Relaxed structures from a DFT study of NH3 adsorbed on amorphous SiO2 with 4.1 OH per nm²

They can include metastable forms and reference structures, such as a clean host or a free molecule. Learned potentials proposed many of the starting structures, and made any amorphous part.

A slab (H15NO60Si29), relaxed in r2SCAN+rVV10 with the first 34 atoms held:
105
Lattice="12.0481 0 0 -0.1842 12.0409 0 0 0 28" pbc="T T F"
H 6.495 8.504 5
H 1.397 2.37 5.221
H 5.891 4.253 5.189
H 11.44 11.547 5.236
O 0.269 11.591 5.618
O 0.771 2.226 5.933
O 8.161 3.645 6.092
H 10.633 4.226 6.212
Si 6.606 3.958 6.436
Si 6.571 8.685 6.449
Si 0.771 0.764 6.654
O 7.192 10.182 6.744
H 2.94 4.14 6.884
Si 9.444 3.98 7.027
O 5.941 2.668 7.147
O 7.549 7.546 7.092
O 5.076 8.57 7.086
O 2.237 0.405 7.21
O 6.488 5.182 7.481
O 9.145 0.083 7.704
O 11.695 0.874 7.784
O 9.067 5.368 7.81
O 3.884 10.753 7.875
O 9.703 2.679 7.951
Si 7.654 6.183 7.968
Si 7.948 10.878 8
Si 3.326 0.06 8.346
Si 10.2 1.178 8.301
Si 4.285 9.267 8.312
O 8.806 9.659 8.647
O 2.967 8.441 8.835
O 6.863 11.426 9.101
O 5.329 9.28 9.562
O 2.308 11.819 9.685
Si 3.025 4.299 8.328
O 3.03 5.894 8.452
O 4.471 1.164 8.661
Si 5.37 2.512 8.67
O 4.389 3.745 8.99
O 1.814 3.603 9.158
O 7.317 6.42 9.534
Si 2.859 7.018 9.569
O 6.534 2.618 9.808
O 10.355 1.097 9.902
Si 9.194 9.466 10.214
O 1.416 6.766 10.269
O 11.73 3.279 10.545
O 10.682 9.991 10.488
O 4.139 7.029 10.577
Si 1.297 3.313 10.665
O 9 7.954 10.71
Si 7.109 11.49 10.705
O 9.045 3.178 10.785
Si 10.456 2.364 10.914
Si 4.965 8.402 10.912
O 7.976 0.858 11.03
Si 7.612 2.429 11.011
Si 7.656 7.075 10.967
Si 2.007 0.28 11.14
O 8.178 10.356 11.105
O 1.945 1.918 11.225
O 0.327 11.789 11.362
O 6.41 7.997 11.492
O 1.684 4.564 11.662
Si 1.169 6.124 11.742
O 5.866 11.333 11.728
O 3.97 9.261 11.848
Si 11.433 10.565 11.796
O 7.937 6.035 12.16
O 11.706 6.164 12.325
O 0.252 9.317 12.337
O 2.754 11.621 12.271
O 10.745 1.825 12.405
O 7.125 2.745 12.52
O 1.968 7.167 12.712
O 10.368 11.206 12.867
Si 3.366 10.274 12.957
Si 10.301 0.681 13.45
Si 1.169 8.447 13.362
H 7.984 10.339 13.422
Si 5.952 11.275 13.382
Si 8.258 6.429 13.723
O 9.696 7.205 13.726
O 8.754 0.933 13.801
Si 11.184 6.593 13.838
Si 7.389 1.849 13.878
H 1.53 3.538 13.874
O 2.28 9.493 13.882
O 7.124 10.246 13.85
O 4.565 10.686 13.938
O 6.236 0.722 13.967
H 7.002 8.263 14.156
O 7.104 7.327 14.383
O 0.135 7.769 14.408
O 8.431 5.07 14.599
O 11.267 0.914 14.74
H 0.501 2.574 14.712
N 0.956 3.484 14.709
H 11.883 4.599 14.773
O 11.126 5.306 14.799
H 9.367 4.929 14.857
H 7.621 3.69 15.067
O 7.327 2.761 15.181
H 11.176 0.326 15.492
H 1.584 3.514 15.504

A slab (H15NO60Si29), relaxed in r2SCAN+rVV10 with the first 34 atoms held:
105
Lattice="12.0481 0 0 -0.1842 12.0409 0 0 0 28" pbc="T T F"
H 6.495 8.504 5
H 1.397 2.37 5.221
H 5.891 4.253 5.189
H 11.44 11.547 5.236
O 0.269 11.591 5.618
O 0.771 2.226 5.933
O 8.161 3.645 6.092
H 10.633 4.226 6.212
Si 6.606 3.958 6.436
Si 6.571 8.685 6.449
Si 0.771 0.764 6.654
O 7.192 10.182 6.744
H 2.94 4.14 6.884
Si 9.444 3.98 7.027
O 5.941 2.668 7.147
O 7.549 7.546 7.092
O 5.076 8.57 7.086
O 2.237 0.405 7.21
O 6.488 5.182 7.481
O 9.145 0.083 7.704
O 11.695 0.874 7.784
O 9.067 5.368 7.81
O 3.884 10.753 7.875
O 9.703 2.679 7.951
Si 7.654 6.183 7.968
Si 7.948 10.878 8
Si 3.326 0.06 8.346
Si 10.2 1.178 8.301
Si 4.285 9.267 8.312
O 8.806 9.659 8.647
O 2.967 8.441 8.835
O 6.863 11.426 9.101
O 5.329 9.28 9.562
O 2.308 11.819 9.685
Si 3.025 4.298 8.328
O 3.031 5.894 8.451
O 4.471 1.164 8.661
Si 5.37 2.512 8.669
O 4.389 3.744 8.99
O 1.813 3.603 9.157
O 7.317 6.419 9.534
Si 2.859 7.017 9.569
O 6.534 2.618 9.807
O 10.355 1.097 9.902
Si 9.194 9.466 10.214
O 1.416 6.766 10.267
O 11.73 3.279 10.544
O 10.681 9.991 10.489
O 4.138 7.029 10.577
Si 1.296 3.313 10.663
O 8.999 7.954 10.71
Si 7.108 11.49 10.705
O 9.045 3.178 10.786
Si 10.455 2.364 10.914
Si 4.964 8.401 10.912
O 7.976 0.858 11.03
Si 7.611 2.429 11.011
Si 7.655 7.075 10.967
Si 2.006 0.279 11.14
O 8.177 10.356 11.105
O 1.943 1.917 11.224
O 0.327 11.788 11.362
O 6.41 7.997 11.492
O 1.684 4.564 11.66
Si 1.169 6.124 11.741
O 5.866 11.333 11.728
O 3.97 9.26 11.848
Si 11.432 10.565 11.797
O 7.937 6.034 12.16
O 11.705 6.164 12.322
O 0.25 9.317 12.34
O 2.754 11.621 12.271
O 10.745 1.824 12.405
O 7.123 2.745 12.519
O 1.967 7.167 12.71
O 10.367 11.207 12.868
Si 3.365 10.273 12.957
Si 1.168 8.445 13.363
H 7.982 10.338 13.417
Si 5.951 11.276 13.381
Si 10.299 0.682 13.45
Si 8.257 6.429 13.723
O 9.696 7.204 13.725
O 8.752 0.935 13.8
H 1.502 3.527 13.832
Si 11.183 6.59 13.837
O 7.124 10.248 13.85
Si 7.387 1.85 13.878
O 2.28 9.492 13.882
O 4.564 10.686 13.938
O 6.235 0.723 13.966
H 7.002 8.263 14.156
O 7.104 7.328 14.383
O 0.136 7.765 14.408
O 8.43 5.071 14.599
O 11.264 0.915 14.741
H 0.499 2.568 14.707
N 0.952 3.479 14.683
H 11.88 4.591 14.762
O 11.124 5.301 14.793
H 9.367 4.928 14.854
H 7.619 3.692 15.066
O 7.325 2.763 15.18
H 11.162 0.338 15.5
H 1.603 3.518 15.459
